Relaxed surfaces of PdPtHg2 (P4/mmm)

Miller indices refer to the conventional cell with roughly a = 4.3 Å, c = 3.8 Å. A slab's termination, or an adsorbate's site, needn't be the most stable one. Unless it was free, the lattice is the bulk crystal's, which may come from another functional.

A (111) slab (8 Hg, 4 Pd and 4 Pt atoms), relaxed in r2SCAN:
16
Lattice="5.7399 0 0 2.5432 5.1457 0 0 0 21.4006" pbc="T T F"
Hg 2.901 0.02 6.947
Hg 1.303 2.592 6.947
Pd 0.054 0.033 7.274
Pt 4.192 2.604 7.271
Pt 1.593 0.989 9.536
Hg 4.434 0.973 9.529
Hg 2.837 3.544 9.529
Pd 5.735 3.563 9.499
Pd 3.201 1.989 11.901
Hg 6.1 2.008 11.871
Hg 4.503 4.579 11.871
Pt 7.344 4.562 11.865
Pd 0.599 0.372 14.127
Pt 4.744 2.947 14.13
Hg 3.493 0.386 14.453
Hg 1.893 2.96 14.453

A (111) slab with O added as an adsorbate (16 Hg, 1 O, 8 Pd and 8 Pt atoms), relaxed in r2SCAN with the first 16 atoms held:
33
Lattice="-3.1966 5.1457 0 -8.2831 -5.1457 0 0 0 21.4006" pbc="T T F"
Hg -6.98 -2.554 5.697
Hg -8.579 0.02 5.697
Hg -2.839 0.02 5.697
Hg -4.437 2.592 5.697
Pd -8.229 -5.112 6.024
Pt -9.831 -2.541 6.021
Pt -4.091 -2.541 6.021
Pd -5.686 0.033 6.024
Pd -8.288 -1.583 8.249
Pd -2.548 -1.583 8.249
Pt -6.691 -4.156 8.286
Hg -5.447 -1.602 8.279
Hg -7.046 0.973 8.279
Pt -4.147 0.989 8.286
Hg -1.306 0.973 8.279
Hg -2.903 3.544 8.279
Pd -5.103 -3.163 10.647
Hg -9.559 -0.579 10.617
Pt -6.706 -0.613 10.603
Hg -3.791 -0.587 10.594
Pt -0.948 -0.564 10.616
Hg -5.375 2 10.587
Hg -7.91 -3.127 10.695
Pd -2.535 1.986 10.653
Pd -5.12 0.376 12.839
Pt -9.421 -2.157 12.949
Pd -10.896 0.25 12.939
Pt -6.663 2.933 12.864
Hg -7.917 0.348 13.077
Hg -2.321 0.341 13.201
Hg -3.915 2.915 13.222
Hg -6.062 -2.123 13.518
O -8.011 -3.087 14.011

A (111) slab with O added as an adsorbate (16 Hg, 1 O, 8 Pd and 8 Pt atoms), relaxed in r2SCAN with the first 16 atoms held:
33
Lattice="-3.1966 5.1457 0 -8.2831 -5.1457 0 0 0 21.4006" pbc="T T F"
Hg -6.98 -2.554 5.697
Hg -8.579 0.02 5.697
Hg -2.839 0.02 5.697
Hg -4.437 2.592 5.697
Pd -8.229 -5.112 6.024
Pt -9.831 -2.541 6.021
Pt -4.091 -2.541 6.021
Pd -5.686 0.033 6.024
Pd -8.288 -1.583 8.249
Pd -2.548 -1.583 8.249
Pt -6.691 -4.156 8.286
Hg -5.447 -1.602 8.279
Hg -7.046 0.973 8.279
Pt -4.147 0.989 8.286
Hg -1.306 0.973 8.279
Hg -2.903 3.544 8.279
Hg -7.916 -3.125 10.576
Hg -9.505 -0.566 10.576
Pt -6.648 -0.564 10.601
Pt -0.928 -0.577 10.621
Pd -5.071 -3.15 10.673
Hg -3.746 -0.574 10.672
Hg -5.372 2.042 10.672
Pd -2.548 1.983 10.673
Pd -7.582 -4.71 12.816
Pd -5.121 0.384 12.844
Pt -9.168 -2.129 12.866
Pt -3.703 -2.299 12.974
Hg -6.417 -2.171 13.186
Hg -7.986 0.356 13.186
Hg -2.062 0.595 13.271
Hg -3.579 3.034 13.268
O -2.306 -1.432 14.117

A (111) slab (16 Hg, 8 Pd and 8 Pt atoms), relaxed in r2SCAN with the first 16 atoms held:
32
Lattice="-3.1966 5.1457 0 -8.2831 -5.1457 0 0 0 21.4006" pbc="T T F"
Hg -6.98 -2.554 5.697
Hg -8.579 0.02 5.697
Hg -2.839 0.02 5.697
Hg -4.437 2.592 5.697
Pd -8.229 -5.112 6.024
Pt -9.831 -2.541 6.021
Pt -4.091 -2.541 6.021
Pd -5.686 0.033 6.024
Pd -8.288 -1.583 8.249
Pd -2.548 -1.583 8.249
Pt -6.691 -4.156 8.286
Hg -5.447 -1.602 8.279
Hg -7.046 0.973 8.279
Pt -4.147 0.989 8.286
Hg -1.306 0.973 8.279
Hg -2.903 3.544 8.279
Pd -5.082 -3.156 10.65
Hg -7.922 -3.136 10.617
Hg -9.52 -0.566 10.619
Pt -6.679 -0.583 10.609
Hg -3.778 -0.566 10.618
Hg -5.379 2.008 10.618
Pt -4.135 4.562 10.61
Pd -2.537 1.988 10.65
Pd -7.691 -4.775 12.87
Pt -9.283 -2.2 12.875
Pt -3.54 -2.199 12.875
Pd -5.146 0.368 12.87
Hg -6.392 -2.188 13.2
Hg -7.99 0.385 13.201
Hg -2.252 0.387 13.203
Hg -3.85 2.96 13.202

A (111) slab with O2H added as an adsorbate (1 H, 16 Hg, 2 O, 8 Pd and 8 Pt atoms), relaxed in r2SCAN with the first 16 atoms held:
35
Lattice="-3.1966 5.1457 0 -8.2831 -5.1457 0 0 0 21.4006" pbc="T T F"
Hg -6.98 -2.554 5.697
Hg -8.579 0.02 5.697
Hg -2.839 0.02 5.697
Hg -4.437 2.592 5.697
Pd -8.229 -5.112 6.024
Pt -9.831 -2.541 6.021
Pt -4.091 -2.541 6.021
Pd -5.686 0.033 6.024
Pd -8.288 -1.583 8.249
Pd -2.548 -1.583 8.249
Pt -6.691 -4.156 8.286
Hg -5.447 -1.602 8.279
Hg -7.046 0.973 8.279
Pt -4.147 0.989 8.286
Hg -1.306 0.973 8.279
Hg -2.903 3.544 8.279
Hg -7.933 -3.146 10.598
Hg -9.505 -0.56 10.587
Pt -6.659 -0.581 10.629
Hg -3.787 -0.581 10.634
Pd -2.576 1.984 10.627
Pt -4.147 4.544 10.588
Pd -8.247 2.003 10.673
Hg -5.418 1.995 10.688
Pd -10.844 0.329 12.847
Pt -9.298 -2.157 12.857
Pd -5.157 0.28 12.943
Pt -3.607 -2.198 12.994
Hg -6.486 -2.253 13.145
Hg -2.133 0.45 13.086
Hg -8.001 0.367 13.219
Hg -3.84 2.948 13.166
O -3.624 -1.687 14.964
O -4.387 -0.452 15.161
H -5.146 -0.784 15.664

A (111) slab with O2H added as an adsorbate (1 H, 16 Hg, 2 O, 8 Pd and 8 Pt atoms), relaxed in r2SCAN with the first 16 atoms held:
35
Lattice="-3.1966 5.1457 0 -8.2831 -5.1457 0 0 0 21.4006" pbc="T T F"
Hg -6.98 -2.554 5.697
Hg -8.579 0.02 5.697
Hg -2.839 0.02 5.697
Hg -4.437 2.592 5.697
Pd -8.229 -5.112 6.024
Pt -9.831 -2.541 6.021
Pt -4.091 -2.541 6.021
Pd -5.686 0.033 6.024
Pd -8.288 -1.583 8.249
Pd -2.548 -1.583 8.249
Pt -6.691 -4.156 8.286
Hg -5.447 -1.602 8.279
Hg -7.046 0.973 8.279
Pt -4.147 0.989 8.286
Hg -1.306 0.973 8.279
Hg -2.903 3.544 8.279
Hg -7.938 -3.136 10.629
Pt -6.697 -0.581 10.587
Hg -3.789 -0.57 10.601
Pt -0.929 -0.567 10.631
Pd -8.296 1.958 10.623
Hg -5.367 2.02 10.587
Hg -9.548 -0.594 10.687
Pd -2.511 2.011 10.678
Pd -5.159 0.431 12.848
Pd -7.78 -4.74 12.939
Pt -6.71 2.911 12.857
Pt -9.279 -2.237 12.993
Hg -6.286 -2.107 13.076
Hg -2.352 0.332 13.164
Hg -7.998 0.402 13.172
Hg -3.863 2.961 13.217
O -8.927 -2.54 14.971
O -8.286 -3.844 15.17
H -7.466 -3.576 15.613
